Relaxed structures from a DFT study of these cases:
- the reaction Hf* + 4 Cl* + 2 pyridine(g) → Hf vacancy + HfCl4(py)2(g) (py = pyridine) at a top Hf atom (originally bonded to 4 O and 3 Cl) on chlorinated monoclinic HfO2(-111), with 9.2 Cl per nm²
- a top Hf atom (originally bonded to 4 O and 3 Cl) carrying 1 py (py = pyridine) on chlorinated monoclinic HfO2(-111), with 9.2 Cl per nm²
- the reaction Hf(py)* + pyridine(g) → Hf(py)2* (py = pyridine) at a top Hf atom (originally bonded to 4 O and 3 Cl) on chlorinated monoclinic HfO2(-111), with 9.2 Cl per nm²
- the reaction Hf(py)2* + 4 Cl* → Hf vacancy + HfCl4(py)2(g) (py = pyridine) at a top Hf atom (originally bonded to 4 O and 3 Cl) on chlorinated monoclinic HfO2(-111), with 9.2 Cl per nm²
- the reaction Hf* + 4 Cl* → Hf vacancy + HfCl4(g) at a top Hf atom (originally bonded to 4 O and 3 Cl) on chlorinated monoclinic HfO2(-111), with 9.2 Cl per nm²
- a top Hf atom (originally bonded to 4 O and 3 Cl) carrying 2 py (py = pyridine) on chlorinated monoclinic HfO2(-111), with 9.2 Cl per nm²

They can include metastable forms and reference structures, such as a clean host or a free molecule. Learned potentials proposed many of the starting structures, and made any amorphous part.

A slab (C10Cl24H10Hf36N2O60), relaxed in r2SCAN+rVV10 with the first 42 atoms held:
142
Lattice="11.8704 0 0 -4.9449 11.0328 0 0 0 30" pbc="T T F"
Cl 4.511 2.11 6
Cl -1.092 5.788 6.001
Cl 5.171 9.465 6
Cl -0.351 2.509 6.469
Cl 5.913 6.187 6.468
Cl 0.31 9.863 6.469
Cl 7.944 3.608 6.684
Cl 2.34 7.286 6.684
Cl -3.265 10.963 6.684
Cl 7.888 0.628 6.99
Cl 2.283 4.305 6.99
Cl -3.322 7.982 6.99
O 10.39 0.469 8.192
Hf 9.594 2.335 8.177
O 4.785 4.146 8.191
Hf 3.989 6.012 8.177
O -0.821 7.824 8.192
Hf -1.616 9.69 8.177
Hf 3.752 2.41 8.281
Hf -1.853 6.087 8.281
Hf 4.413 9.765 8.281
O 4.139 0.48 8.472
O -1.466 4.158 8.473
O 4.799 7.835 8.473
Hf 6.124 0.074 8.667
Hf 0.519 3.752 8.666
Hf 6.784 7.429 8.666
O 1.78 2.051 8.759
O 8.045 5.729 8.76
O 2.44 9.406 8.759
Hf 0.452 0.42 8.874
Hf 6.717 4.098 8.874
Hf 1.112 7.775 8.874
O 5.896 2.092 9.122
O 0.29 5.77 9.121
O 6.556 9.447 9.121
O -0.585 2.196 9.509
O 5.681 5.873 9.509
O 0.076 9.551 9.509
O 8.383 2.891 9.671
O 2.777 6.569 9.671
O -2.828 10.246 9.671
O 3.766 2.936 10.393
O -1.864 6.591 10.401
O 4.441 10.292 10.37
O 6.614 0.215 10.742
O 1.014 3.854 10.744
O 7.286 7.538 10.739
O 0.235 0.28 10.997
O 6.498 3.98 10.959
O 0.876 7.652 10.998
Hf 5.432 2.047 11.274
Hf -0.158 5.707 11.297
Hf 6.112 9.353 11.252
O 4.834 7.763 11.37
O 4.196 0.415 11.471
O -1.405 4.079 11.47
Hf 5.965 5.976 11.549
Hf -0.266 2.3 11.635
Hf 0.387 9.669 11.642
Hf 8.531 3.496 11.676
Hf 2.899 7.182 11.74
Hf -2.68 10.817 11.684
Hf 8.384 0.093 11.911
O 9.671 1.69 11.852
O 4.066 5.375 11.859
O -1.537 9.035 11.853
Hf 2.789 3.785 11.974
Hf -2.781 7.407 12.008
O 1.802 1.817 12.301
O 2.422 9.22 12.266
O 7.939 5.501 12.366
O 7.246 1.987 12.5
O 1.608 5.586 12.495
O -3.978 9.249 12.529
O 4.549 2.91 12.882
O -1.145 6.489 12.898
O 5.127 10.13 12.857
O -0.124 2.77 13.638
O 0.518 10.252 13.664
O 8.942 3.601 13.793
O 3.111 7.279 13.779
O -2.343 10.903 13.775
Cl 5.834 6.817 13.911
O 8 0.084 14.007
O 2.498 3.76 14.103
O -3.226 7.338 14.175
Hf 1.548 1.657 14.394
Hf 2.25 9.052 14.445
O 0.241 0.089 14.497
Hf 7.822 5.359 14.5
Hf 7.847 2.041 14.583
O 6.502 3.773 14.567
Hf -3.483 9.357 14.618
Hf 2.048 5.76 14.678
O 0.848 7.52 14.653
Hf 5.126 10.614 14.785
Hf 4.488 3.378 14.89
Hf -1.063 6.92 15.023
O -1.525 8.929 14.999
O 9.778 1.528 15.054
O 3.488 1.645 15.12
O 0.16 5.097 15.096
Hf -1.24 3.58 15.161
Hf -0.695 10.757 15.162
O -2.3 5.315 15.406
O 3.837 9.312 15.557
O 3.979 5.183 15.666
Cl 6.014 1.526 16.205
Cl 6.565 8.975 16.235
Cl 0.489 2.479 16.643
Cl 0.97 9.632 16.694
Cl 6.746 5.831 16.826
Cl 8.707 3.112 16.944
Cl -2.639 10.693 16.876
Cl 2.145 6.619 17.125
Cl -1.206 7.097 17.464
Cl 3.693 3.17 17.638
Hf 4.333 5.528 17.717
H 3.085 8.613 17.997
C 4.04 8.771 18.468
H 1.418 4.385 18.606
N 4.838 7.696 18.609
H 3.713 10.862 18.719
C 4.403 10.043 18.879
C 6.044 7.894 19.19
H 6.674 7.023 19.291
C 1.638 4.894 19.534
C 5.644 10.235 19.464
Cl 5.738 4.72 19.563
N 2.841 5.485 19.627
C 6.473 9.133 19.626
H 10.91 0.189 19.774
H 7.46 9.223 20.057
H -0.256 4.451 20.406
C 0.702 4.933 20.551
C 3.14 6.123 20.767
H 4.128 6.557 20.827
C 1.006 5.621 21.715
C 2.251 6.222 21.823
H 0.286 5.689 22.521
H 2.541 6.767 22.712

A slab (C10Cl24H10Hf36N2O60), relaxed in r2SCAN+rVV10 with the first 42 atoms held:
142
Lattice="11.8704 0 0 -4.9449 11.0328 0 0 0 30" pbc="T T F"
Cl 4.511 2.11 6
Cl -1.092 5.788 6.001
Cl 5.171 9.465 6
Cl -0.351 2.509 6.469
Cl 5.913 6.187 6.468
Cl 0.31 9.863 6.469
Cl 7.944 3.608 6.684
Cl 2.34 7.286 6.684
Cl -3.265 10.963 6.684
Cl 7.888 0.628 6.99
Cl 2.283 4.305 6.99
Cl -3.322 7.982 6.99
O 10.39 0.469 8.192
Hf 9.594 2.335 8.177
O 4.785 4.146 8.191
Hf 3.989 6.012 8.177
O -0.821 7.824 8.192
Hf -1.616 9.69 8.177
Hf 3.752 2.41 8.281
Hf -1.853 6.087 8.281
Hf 4.413 9.765 8.281
O 4.139 0.48 8.472
O -1.466 4.158 8.473
O 4.799 7.835 8.473
Hf 6.124 0.074 8.667
Hf 0.519 3.752 8.666
Hf 6.784 7.429 8.666
O 1.78 2.051 8.759
O 8.045 5.729 8.76
O 2.44 9.406 8.759
Hf 0.452 0.42 8.874
Hf 6.717 4.098 8.874
Hf 1.112 7.775 8.874
O 5.896 2.092 9.122
O 0.29 5.77 9.121
O 6.556 9.447 9.121
O -0.585 2.196 9.509
O 5.681 5.873 9.509
O 0.076 9.551 9.509
O 8.383 2.891 9.671
O 2.777 6.569 9.671
O -2.828 10.246 9.671
O 3.768 2.935 10.393
O -1.866 6.593 10.4
O 4.445 10.288 10.372
O 6.617 0.214 10.743
O 1.012 3.852 10.742
O 7.285 7.54 10.742
O 0.236 0.281 10.998
O 6.497 3.979 10.96
O 0.875 7.652 11
Hf 5.433 2.046 11.273
Hf -0.162 5.708 11.294
Hf 6.114 9.353 11.254
O 4.833 7.762 11.374
O 4.199 0.416 11.47
O -1.405 4.079 11.473
Hf 5.963 5.978 11.547
Hf -0.265 2.298 11.638
Hf 0.391 9.669 11.643
Hf 8.532 3.493 11.67
Hf 2.896 7.18 11.742
Hf -2.677 10.82 11.686
O 9.669 1.689 11.849
Hf 8.389 0.086 11.912
O 4.066 5.373 11.859
O -1.536 9.04 11.851
Hf 2.786 3.785 11.969
Hf -2.781 7.415 12.007
O 1.804 1.819 12.299
O 2.425 9.216 12.267
O 7.938 5.501 12.362
O 7.248 1.984 12.499
O 1.601 5.581 12.488
O -3.972 9.256 12.536
O 4.548 2.908 12.885
O -1.15 6.5 12.895
O 5.141 10.135 12.861
O -0.129 2.75 13.643
O 0.522 10.248 13.664
O 8.944 3.598 13.789
O 3.09 7.266 13.78
O -2.33 10.921 13.784
Cl 5.828 6.819 13.913
O 8.01 0.076 14.004
O 2.493 3.755 14.097
O -3.229 7.338 14.177
Hf 1.56 1.663 14.396
O 0.252 0.093 14.515
Hf 7.819 5.355 14.484
Hf 2.249 9.046 14.454
Hf 7.853 2.029 14.57
O 6.501 3.765 14.565
Hf -3.479 9.364 14.627
Hf 2.012 5.753 14.679
O 0.84 7.508 14.685
Hf 5.133 10.602 14.796
Hf 4.488 3.394 14.88
O 0.115 5.088 15.043
Hf -1.086 6.917 15.019
O -1.52 8.932 14.982
O 9.778 1.522 15.067
O 3.501 1.669 15.162
Hf -1.252 3.571 15.163
Hf -0.683 10.755 15.171
O -2.322 5.306 15.411
O 3.854 9.282 15.528
O 3.924 5.21 15.656
Cl 6.06 1.459 16.17
Cl 6.598 8.98 16.271
Cl 0.543 2.526 16.643
Cl 0.974 9.583 16.696
Cl 6.696 5.789 16.802
Cl -2.606 10.697 16.889
Cl 8.711 3.11 16.967
Cl 1.913 6.328 17.22
Cl -1.338 7.125 17.461
Cl 4.042 3.197 17.702
Hf 4.27 5.647 17.661
Cl 4.498 7.865 18.51
H 1.725 3.937 18.757
H 6.852 6.937 19.206
N 5.867 5.145 19.502
C 1.909 4.472 19.678
N 2.987 5.273 19.701
C 6.88 5.997 19.738
H 5.045 3.312 19.969
C 5.872 3.98 20.166
C 7.929 5.704 20.592
H 0.193 3.684 20.662
H 8.731 6.421 20.703
C 1.051 4.336 20.754
C 3.234 5.96 20.826
H 4.097 6.61 20.805
C 6.88 3.613 21.041
C 7.939 4.483 21.248
H 6.834 2.648 21.526
H 8.757 4.213 21.906
C 1.31 5.053 21.912
C 2.425 5.876 21.946
H 0.653 4.977 22.77
H 2.67 6.463 22.821

A slab (C10Cl24H10Hf36N2O60), relaxed in r2SCAN+rVV10 with the first 42 atoms held:
142
Lattice="11.8704 0 0 -4.9449 11.0328 0 0 0 30" pbc="T T F"
Cl 4.511 2.11 6
Cl -1.092 5.788 6.001
Cl 5.171 9.465 6
Cl -0.351 2.509 6.469
Cl 5.913 6.187 6.468
Cl 0.31 9.863 6.469
Cl 7.944 3.608 6.684
Cl 2.34 7.286 6.684
Cl -3.265 10.963 6.684
Cl 7.888 0.628 6.99
Cl 2.283 4.305 6.99
Cl -3.322 7.982 6.99
O 10.39 0.469 8.192
Hf 9.594 2.335 8.177
O 4.785 4.146 8.191
Hf 3.989 6.012 8.177
O -0.821 7.824 8.192
Hf -1.616 9.69 8.177
Hf 3.752 2.41 8.281
Hf -1.853 6.087 8.281
Hf 4.413 9.765 8.281
O 4.139 0.48 8.472
O -1.466 4.158 8.473
O 4.799 7.835 8.473
Hf 6.124 0.074 8.667
Hf 0.519 3.752 8.666
Hf 6.784 7.429 8.666
O 1.78 2.051 8.759
O 8.045 5.729 8.76
O 2.44 9.406 8.759
Hf 0.452 0.42 8.874
Hf 6.717 4.098 8.874
Hf 1.112 7.775 8.874
O 5.896 2.092 9.122
O 0.29 5.77 9.121
O 6.556 9.447 9.121
O -0.585 2.196 9.509
O 5.681 5.873 9.509
O 0.076 9.551 9.509
O 8.383 2.891 9.671
O 2.777 6.569 9.671
O -2.828 10.246 9.671
O 3.767 2.934 10.397
O -1.866 6.593 10.399
O 4.445 10.285 10.367
O 6.615 0.214 10.743
O 1.013 3.855 10.743
O 7.285 7.536 10.742
O 0.235 0.281 10.997
O 6.497 3.979 10.959
O 0.873 7.651 10.999
Hf 5.427 2.05 11.28
Hf -0.159 5.708 11.297
Hf 6.116 9.35 11.25
O 4.837 7.76 11.387
O 4.197 0.415 11.469
O -1.404 4.078 11.465
Hf 5.962 5.974 11.549
Hf -0.264 2.3 11.636
Hf 0.388 9.668 11.644
Hf 8.535 3.497 11.67
Hf 2.895 7.178 11.746
Hf -2.678 10.824 11.683
O 4.062 5.373 11.848
Hf 8.387 0.086 11.903
O 9.671 1.688 11.851
O -1.537 9.039 11.853
Hf 2.787 3.786 11.978
Hf -2.781 7.409 12.007
O 1.8 1.821 12.297
O 2.421 9.215 12.267
O 7.934 5.499 12.368
O 7.251 1.989 12.496
O 1.604 5.586 12.492
O -3.975 9.255 12.528
O 4.553 2.909 12.899
O -1.161 6.482 12.896
O 5.135 10.125 12.855
O -0.122 2.771 13.639
O 0.525 10.263 13.663
O 8.948 3.605 13.79
O 3.103 7.277 13.789
O -2.336 10.932 13.777
Cl 5.797 6.745 13.936
O 8.012 0.075 13.989
O 2.5 3.76 14.097
O -3.246 7.334 14.178
Hf 1.554 1.668 14.4
O 0.244 0.096 14.511
Hf 7.821 5.348 14.496
Hf 2.24 9.049 14.453
Hf 7.859 2.031 14.553
O 6.51 3.755 14.595
O 0.825 7.523 14.633
Hf -3.481 9.366 14.611
Hf 2.028 5.761 14.693
Hf 5.123 10.608 14.781
Hf 4.486 3.388 14.918
O -1.522 8.936 14.944
O 9.785 1.525 15.043
Hf -1.085 6.922 15.02
O 0.136 5.106 15.087
O 3.492 1.664 15.181
Hf -1.232 3.578 15.169
Hf -0.696 10.759 15.16
O -2.317 5.302 15.421
O 3.818 9.329 15.573
O 3.881 5.152 15.733
Cl 6.084 1.442 16.166
Cl 6.545 8.918 16.172
Cl 0.556 2.526 16.635
Cl 0.922 9.591 16.703
Cl 6.672 5.752 16.87
Cl -2.656 10.655 16.865
Cl 8.779 3.076 16.982
Cl 2.059 6.627 17.122
Cl -1.351 7.17 17.434
Cl 4.079 3.142 17.742
Hf 4.226 5.57 17.79
H 3.009 8.524 18.234
H 6.706 3.529 18.456
N 4.886 7.724 18.593
C 4.007 8.744 18.578
H 3.586 10.807 18.891
H 6.85 7.187 18.994
C 6.134 7.995 19.033
C 4.339 10.032 18.965
C 6.7 4.012 19.42
C 5.621 10.294 19.42
C 6.529 9.245 19.468
N 5.781 4.97 19.607
H 10.861 0.262 19.713
Cl 2.847 5.443 19.792
H 7.553 9.391 19.785
H 8.352 2.885 20.155
C 7.625 3.652 20.385
C 5.755 5.579 20.804
H 4.982 6.322 20.942
C 7.607 4.303 21.607
C 6.647 5.283 21.818
H 8.325 4.056 22.379
H 6.582 5.82 22.754

A slab (C10Cl24H10Hf36N2O60), relaxed in r2SCAN+rVV10 with the first 42 atoms held:
142
Lattice="11.8704 0 0 -4.9449 11.0328 0 0 0 30" pbc="T T F"
Cl 4.511 2.11 6
Cl -1.092 5.788 6.001
Cl 5.171 9.465 6
Cl -0.351 2.509 6.469
Cl 5.913 6.187 6.468
Cl 0.31 9.863 6.469
Cl 7.944 3.608 6.684
Cl 2.34 7.286 6.684
Cl -3.265 10.963 6.684
Cl 7.888 0.628 6.99
Cl 2.283 4.305 6.99
Cl -3.322 7.982 6.99
O 10.39 0.469 8.192
Hf 9.594 2.335 8.177
O 4.785 4.146 8.191
Hf 3.989 6.012 8.177
O -0.821 7.824 8.192
Hf -1.616 9.69 8.177
Hf 3.752 2.41 8.281
Hf -1.853 6.087 8.281
Hf 4.413 9.765 8.281
O 4.139 0.48 8.472
O -1.466 4.158 8.473
O 4.799 7.835 8.473
Hf 6.124 0.074 8.667
Hf 0.519 3.752 8.666
Hf 6.784 7.429 8.666
O 1.78 2.051 8.759
O 8.045 5.729 8.76
O 2.44 9.406 8.759
Hf 0.452 0.42 8.874
Hf 6.717 4.098 8.874
Hf 1.112 7.775 8.874
O 5.896 2.092 9.122
O 0.29 5.77 9.121
O 6.556 9.447 9.121
O -0.585 2.196 9.509
O 5.681 5.873 9.509
O 0.076 9.551 9.509
O 8.383 2.891 9.671
O 2.777 6.569 9.671
O -2.828 10.246 9.671
O 3.772 2.922 10.379
O -1.882 6.594 10.422
O 4.454 10.273 10.373
O 6.62 0.207 10.734
O 1 3.85 10.732
O 7.293 7.543 10.759
O 0.236 0.274 10.998
O 6.499 3.988 10.968
O 0.873 7.646 10.994
Hf 5.45 2.017 11.25
Hf -0.197 5.713 11.276
Hf 6.133 9.361 11.261
O 4.853 7.758 11.404
O 4.205 0.409 11.482
O -1.417 4.086 11.501
Hf -0.275 2.296 11.628
Hf 5.969 5.979 11.57
Hf 8.518 3.493 11.697
Hf 2.913 7.196 11.706
Hf 0.395 9.656 11.651
Hf -2.674 10.813 11.697
O 9.663 1.696 11.839
O -1.546 9.04 11.834
Hf 8.393 0.084 11.916
Hf 2.792 3.762 11.94
O 4.064 5.366 11.858
Hf -2.779 7.426 12.055
O 2.45 9.207 12.238
O 1.78 1.819 12.294
O 7.934 5.521 12.41
O 1.579 5.565 12.443
O 7.227 1.984 12.472
O -3.95 9.26 12.576
O 4.523 2.854 12.86
O -1.105 6.54 12.932
O 5.16 10.148 12.856
O -0.161 2.751 13.639
O 0.495 10.085 13.648
O 3.018 7.253 13.738
O 8.86 3.584 13.818
O -2.294 10.981 13.807
O 7.988 0.037 13.978
Cl 5.788 6.761 14.006
O 2.522 3.737 14.055
O -3.214 7.341 14.25
Hf 1.523 1.685 14.408
Hf 7.831 5.353 14.548
Hf 1.86 5.717 14.499
Hf 2.243 9.033 14.457
O 0.269 0.087 14.558
Hf 7.644 1.975 14.597
O 6.465 3.865 14.662
Hf -3.407 9.387 14.704
Hf 4.541 3.186 14.84
Hf 5.131 10.601 14.791
O 5.722 1.46 15.018
O 9.73 1.493 15.032
O 0.065 5.053 15.023
O 0.905 7.485 14.999
O -1.449 8.94 15.005
Hf -1.343 3.487 15.136
Hf -1.085 6.922 15.093
Hf -0.631 10.912 15.157
O 3.303 1.724 15.434
O -2.319 5.265 15.52
O 3.843 9.28 15.539
Cl 3.635 5.29 16.191
Cl 6.576 8.981 16.293
Cl 0.432 2.505 16.659
Cl 1.108 10.036 16.704
Cl 8.389 2.861 16.862
Cl -2.551 10.558 16.928
Cl 7.023 5.89 17.097
Cl -1.061 7.091 17.539
Cl 5.23 3.1 17.934
H 3.343 9.159 18.136
H 5.345 7.746 18.408
C 3.248 8.176 18.575
C 4.371 7.385 18.707
H 1.116 8.255 18.875
H 9.294 5.5 19.034
C 2.02 7.67 18.977
H -0.398 4.365 19.076
N 4.32 6.133 19.196
Hf 6.237 4.903 19.292
C -1.277 3.833 19.414
C 9.371 4.476 19.377
C 1.965 6.379 19.485
C 3.125 5.637 19.571
N 8.228 3.859 19.727
C 10.65 2.512 19.837
H 1.026 5.953 19.809
H -0.277 1.981 19.86
H 3.128 4.623 19.948
C 8.284 2.579 20.135
C 9.473 1.88 20.212
Cl 7.19 6.81 20.333
H 7.339 2.12 20.396
H 9.467 0.851 20.547
Cl 5.417 3.884 21.259

A slab (C10Cl24H10Hf36N2O60), relaxed in r2SCAN+rVV10 with the first 42 atoms held:
142
Lattice="11.8704 0 0 -4.9449 11.0328 0 0 0 30" pbc="T T F"
Cl 4.511 2.11 6
Cl -1.092 5.788 6.001
Cl 5.171 9.465 6
Cl -0.351 2.509 6.469
Cl 5.913 6.187 6.468
Cl 0.31 9.863 6.469
Cl 7.944 3.608 6.684
Cl 2.34 7.286 6.684
Cl -3.265 10.963 6.684
Cl 7.888 0.628 6.99
Cl 2.283 4.305 6.99
Cl -3.322 7.982 6.99
O 10.39 0.469 8.192
Hf 9.594 2.335 8.177
O 4.785 4.146 8.191
Hf 3.989 6.012 8.177
O -0.821 7.824 8.192
Hf -1.616 9.69 8.177
Hf 3.752 2.41 8.281
Hf -1.853 6.087 8.281
Hf 4.413 9.765 8.281
O 4.139 0.48 8.472
O -1.466 4.158 8.473
O 4.799 7.835 8.473
Hf 6.124 0.074 8.667
Hf 0.519 3.752 8.666
Hf 6.784 7.429 8.666
O 1.78 2.051 8.759
O 8.045 5.729 8.76
O 2.44 9.406 8.759
Hf 0.452 0.42 8.874
Hf 6.717 4.098 8.874
Hf 1.112 7.775 8.874
O 5.896 2.092 9.122
O 0.29 5.77 9.121
O 6.556 9.447 9.121
O -0.585 2.196 9.509
O 5.681 5.873 9.509
O 0.076 9.551 9.509
O 8.383 2.891 9.671
O 2.777 6.569 9.671
O -2.828 10.246 9.671
O 3.775 2.931 10.382
O -1.87 6.585 10.411
O 4.444 10.293 10.369
O 6.615 0.208 10.741
O 1.002 3.852 10.734
O 7.291 7.544 10.74
O 0.233 0.278 10.991
O 6.493 3.986 10.972
O 0.881 7.647 10.995
Hf 6.114 9.365 11.248
Hf 5.453 2.021 11.259
Hf -0.185 5.709 11.283
O 4.837 7.766 11.361
O 4.205 0.403 11.476
O -1.425 4.095 11.495
Hf -0.286 2.303 11.617
Hf 5.983 5.988 11.568
Hf 8.504 3.52 11.728
Hf 2.92 7.194 11.709
Hf 0.392 9.648 11.651
Hf -2.669 10.812 11.677
O -1.549 9.034 11.846
Hf 8.393 0.103 11.921
O 9.657 1.71 11.853
Hf 2.806 3.765 11.946
O 4.083 5.368 11.893
Hf -2.777 7.389 12.031
O 2.449 9.214 12.247
O 1.782 1.819 12.275
O 7.921 5.536 12.409
O 7.222 1.987 12.488
O 1.592 5.556 12.452
O -3.959 9.252 12.524
O 5.159 10.172 12.848
O 4.498 2.819 12.876
O -1.075 6.553 12.925
O -0.177 2.782 13.627
O 3.044 7.241 13.738
O 0.452 10.044 13.668
O 8.84 3.592 13.844
O -2.292 10.929 13.802
Cl 5.875 6.979 13.938
O 7.995 0.051 13.995
O 2.518 3.723 14.078
O -3.125 7.381 14.2
Hf 1.515 1.703 14.354
Hf 2.299 9.035 14.44
O 0.266 0.106 14.457
Hf 1.864 5.724 14.507
Hf 7.641 2.009 14.617
O 6.411 3.876 14.625
Hf -3.472 9.373 14.582
Hf 7.761 5.416 14.68
Hf 5.137 10.643 14.793
Hf 4.519 3.144 14.878
O 0.884 7.517 14.908
O 5.719 1.445 15.014
O 9.694 1.52 15.107
Hf -1.349 3.528 15.13
O 0.081 5.079 15.063
Hf -1.092 6.969 15.121
Hf -0.601 10.886 15.176
O 3.25 1.628 15.429
O -1.643 9.072 15.38
O -2.282 5.324 15.464
O 3.956 9.23 15.477
Cl 3.666 5.313 16.197
Cl 6.812 9.333 16.5
Cl 0.436 2.439 16.61
Cl 1.259 9.974 16.607
Cl 7.003 6.093 16.842
Cl 8.387 3.045 16.898
Cl -0.857 7.033 17.554
Cl 5.076 2.816 17.703
Cl -1.644 10.943 17.858
H 9.39 0.55 18.799
H 1.253 5.793 18.888
H 3.292 4.372 18.99
C 8.487 0.035 19.104
H 7.302 1.83 19.115
C 1.189 4.766 19.221
H 4.413 9.1 19.174
C 7.321 0.76 19.267
C 2.321 3.975 19.254
C 3.519 9.696 19.312
H -0.932 4.817 19.544
N 6.15 0.178 19.592
Hf 4.231 1.443 19.588
N 2.283 2.671 19.597
C -0.032 4.215 19.582
C 2.32 9.1 19.678
H 2.249 8.034 19.847
C 1.185 9.88 19.791
C 1.094 2.138 19.938
C -0.072 2.88 19.959
H 0.222 9.444 20.026
H 1.102 1.088 20.202
H -0.999 2.405 20.251
Cl 5.246 2.981 21.059
Cl 3.325 0.046 21.267

A slab (C10Cl24H10Hf36N2O60), relaxed in r2SCAN+rVV10 with the first 42 atoms held:
142
Lattice="11.8704 0 0 -4.9449 11.0328 0 0 0 30" pbc="T T F"
Cl 4.511 2.11 6
Cl -1.092 5.788 6.001
Cl 5.171 9.465 6
Cl -0.351 2.509 6.469
Cl 5.913 6.187 6.468
Cl 0.31 9.863 6.469
Cl 7.944 3.608 6.684
Cl 2.34 7.286 6.684
Cl -3.265 10.963 6.684
Cl 7.888 0.628 6.99
Cl 2.283 4.305 6.99
Cl -3.322 7.982 6.99
O 10.39 0.469 8.192
Hf 9.594 2.335 8.177
O 4.785 4.146 8.191
Hf 3.989 6.012 8.177
O -0.821 7.824 8.192
Hf -1.616 9.69 8.177
Hf 3.752 2.41 8.281
Hf -1.853 6.087 8.281
Hf 4.413 9.765 8.281
O 4.139 0.48 8.472
O -1.466 4.158 8.473
O 4.799 7.835 8.473
Hf 6.124 0.074 8.667
Hf 0.519 3.752 8.666
Hf 6.784 7.429 8.666
O 1.78 2.051 8.759
O 8.045 5.729 8.76
O 2.44 9.406 8.759
Hf 0.452 0.42 8.874
Hf 6.717 4.098 8.874
Hf 1.112 7.775 8.874
O 5.896 2.092 9.122
O 0.29 5.77 9.121
O 6.556 9.447 9.121
O -0.585 2.196 9.509
O 5.681 5.873 9.509
O 0.076 9.551 9.509
O 8.383 2.891 9.671
O 2.777 6.569 9.671
O -2.828 10.246 9.671
O 3.765 2.922 10.352
O -1.874 6.586 10.425
O 4.448 10.292 10.387
O 6.617 0.189 10.73
O 0.993 3.858 10.725
O 7.291 7.548 10.759
O 0.234 0.27 10.994
O 6.492 3.985 10.965
O 0.882 7.649 10.994
Hf 5.469 2.004 11.226
Hf -0.186 5.704 11.264
Hf 6.104 9.375 11.281
O 4.848 7.763 11.391
O 4.206 0.401 11.491
O -1.415 4.091 11.529
Hf -0.276 2.288 11.612
Hf 5.982 5.973 11.574
Hf 8.499 3.5 11.742
Hf 2.919 7.199 11.709
Hf 0.391 9.649 11.651
Hf -2.675 10.804 11.692
O -1.555 9.027 11.83
Hf 8.387 0.109 11.942
O 9.674 1.703 11.87
Hf 2.787 3.769 11.904
O 4.062 5.371 11.859
Hf -2.814 7.413 12.042
O 1.78 1.812 12.284
O 2.46 9.217 12.263
O 7.222 1.974 12.445
O 7.941 5.515 12.398
O 1.584 5.578 12.455
O -3.959 9.257 12.581
O 4.496 2.857 12.783
O -1.079 6.56 12.928
O 5.16 10.18 12.893
O -0.151 2.746 13.622
O 0.486 10.025 13.657
O 3.043 7.254 13.753
O -2.304 10.957 13.812
O 8.849 3.56 13.888
O 8.026 0.093 14.019
O 2.528 3.729 14.021
Cl 5.807 6.799 13.966
O -3.19 7.324 14.221
Hf 1.534 1.676 14.407
Hf 1.937 5.706 14.519
Hf 2.253 9.038 14.46
O 0.251 0.105 14.558
O 6.445 3.853 14.59
Hf 7.613 2.002 14.711
Hf 4.541 3.151 14.729
Hf 7.807 5.383 14.673
Hf -3.435 9.37 14.699
Hf 5.103 10.677 14.846
O 5.655 1.417 14.851
O 0.123 5.072 14.977
Hf -1.059 6.892 14.966
O 0.938 7.476 15.031
O -1.469 8.906 15.05
Hf -1.271 3.492 15.096
Hf -0.645 10.891 15.144
O 9.693 1.588 15.295
O 3.302 1.721 15.442
O -2.241 5.252 15.537
O 3.847 9.305 15.547
Cl 3.706 5.109 16.249
Cl 6.55 8.999 16.284
Cl 0.496 2.55 16.629
Cl 1.108 10.082 16.706
Cl 7.078 5.871 16.903
Cl -2.588 10.57 16.919
Cl 7.546 2.416 17.103
Cl -0.965 7.175 17.605
H 3.935 8.303 17.755
H 1.505 8.013 18.064
C 3.568 7.553 18.447
C 2.204 7.386 18.599
H 5.5 6.828 19.062
C 4.426 6.725 19.158
H 3.676 0.73 19.32
H -1.797 9.353 19.27
N 1.662 6.464 19.417
Cl -0.739 4.188 19.482
C -0.885 9.706 19.73
C 4.366 0.023 19.762
C 3.875 5.737 19.965
Hf -0.628 6.474 20.019
C 2.499 5.635 20.068
N -0.072 8.767 20.244
C 5.561 0.429 20.334
H 5.845 1.474 20.345
H 4.502 5.052 20.52
Cl -2.879 7.002 20.458
H 2.035 4.89 20.701
C 1.07 9.172 20.831
C 1.45 10.499 20.888
H 1.686 8.395 21.265
H 2.388 10.766 21.354
Cl 0.086 6.247 22.257

A molecule (C10Cl4H10HfN2), relaxed in r2SCAN+rVV10:
27
C10Cl4H10HfN2
Hf 1.371 1.754 0.828
Cl 2.443 -0.126 1.891
Cl 1.1 3.008 2.803
Cl 3.325 2.657 -0.13
Cl -0.161 3.043 -0.517
N -0.621 0.545 1.4
C -1.628 0.334 0.539
C -2.786 -0.336 0.893
C -2.923 -0.797 2.194
C -1.889 -0.573 3.092
C -0.757 0.093 2.657
H -1.492 0.738 -0.455
H -3.566 -0.48 0.158
H -3.82 -1.318 2.504
H -1.949 -0.907 4.118
H 0.077 0.28 3.32
N 1.236 0.24 -1.03
C 1.041 -1.08 -0.891
C 0.996 -1.945 -1.97
C 1.177 -1.435 -3.247
C 1.391 -0.072 -3.395
C 1.407 0.73 -2.268
H 0.936 -1.438 0.124
H 0.833 -3.001 -1.801
H 1.156 -2.087 -4.111
H 1.543 0.374 -4.368
H 1.559 1.799 -2.338

A molecule (C10Cl4H10HfN2), relaxed in r2SCAN+rVV10:
27
C10Cl4H10HfN2
Hf -0.005 -0.001 -0.002
Cl 2.363 0.179 0.398
Cl -2.373 -0.175 -0.402
Cl -0.405 -0.014 2.373
Cl 0.396 0.008 -2.377
N -0.172 2.3 -0.019
C 0.715 3.043 -0.7
C 0.65 4.423 -0.73
C -0.365 5.062 -0.033
C -1.283 4.295 0.671
C -1.155 2.918 0.654
H 1.487 2.496 -1.226
H 1.387 4.98 -1.292
H -0.44 6.143 -0.037
H -2.09 4.749 1.228
H -1.843 2.274 1.186
N 0.166 -2.301 0.016
C 0.885 -2.923 0.964
C 1.011 -4.3 1.005
C 0.374 -5.061 0.037
C -0.37 -4.418 -0.942
C -0.451 -3.038 -0.921
H 1.361 -2.283 1.695
H 1.601 -4.757 1.788
H 0.455 -6.141 0.045
H -0.883 -4.97 -1.717
H -1.017 -2.487 -1.661
